Relaxed crystal structures

Zr4C3 (R-3m), relaxed in r2SCAN:
{"group": "R-3m", "cell": {"a": 3.35, "c": 32.546}, "sites": [["Zr", "6c", 0, 0, 0.2129], ["Zr", "6c", 0, 0, 0.3736], ["C", "3a", 0, 0, 0], ["C", "6c", 0, 0, 0.0869]]}

Zr4C3 (Pm-3m), relaxed in r2SCAN:
{"group": "Pm-3m", "cell": {"a": 4.695}, "sites": [["Zr", "1b", 0.5, 0.5, 0.5], ["Zr", "3d", 0.5, 0, 0], ["C", "3c", 0, 0.5, 0.5]]}

Zr4C3 (P4122), relaxed in r2SCAN:
{"group": "P4_122", "cell": {"a": 6.669, "c": 9.473}, "sites": [["Zr", "8d", 0.2594, 0.9944, 0.0113], ["Zr", "8d", 0.2605, 0.5071, -0.0042], ["C", "4a", 0, 0.7515, 0], ["C", "4b", 0.5, 0.2466, 0], ["C", "4b", 0.5, 0.7527, 0]]}

Zr4C3 (P2/c), relaxed in r2SCAN:
{"group": "P2/c", "cell": {"a": 6.664, "b": 6.685, "c": 5.775, "beta": 125.07}, "sites": [["Zr", "4g", 0.2676, 0.8651, 0.2719], ["Zr", "4g", 0.2528, 0.385, 0.2418], ["C", "2e", 0, 0.6308, 0.25], ["C", "2f", 0.5, 0.1244, 0.25], ["C", "2f", 0.5, 0.6276, 0.25]]}

Zr4C3 (C2/m), relaxed in r2SCAN:
{"group": "C2/m", "cell": {"a": 5.776, "b": 10.027, "c": 11.519, "beta": 109.2}, "sites": [["Zr", "4i", 0.735, 0, 0.1249], ["Zr", "8j", 0.2579, 0.1742, 0.1285], ["Zr", "4i", 0.2277, 0, 0.3644], ["Zr", "8j", 0.7501, 0.1597, 0.3699], ["C", "4g", 0, 0.3335, 0], ["C", "4i", 0.5032, 0, 0.2523], ["C", "8j", 0.4982, 0.3331, 0.2519], ["C", "2c", 0, 0, 0.5]]}

Zr4C3 (I41/acd), relaxed in r2SCAN:
{"group": "I4_1/acd", "origin": 2, "cell": {"a": 13.334, "c": 9.465}, "sites": [["Zr", "32g", 0.2527, 0.1297, 0.2615], ["Zr", "32g", 0.9966, 0.13, 0.2502], ["C", "16e", 0.3739, 0, 0.25], ["C", "32g", 0.1262, 0.2513, 0.2498]]}

Zr4C3 (I4132), relaxed in r2SCAN:
{"group": "I4_132", "cell": {"a": 9.441}, "sites": [["Zr", "8b", 0.875, 0.875, 0.875], ["Zr", "24g", 0.125, 0.1344, 0.3844], ["C", "24h", 0.125, 0.3727, 0.8773]]}
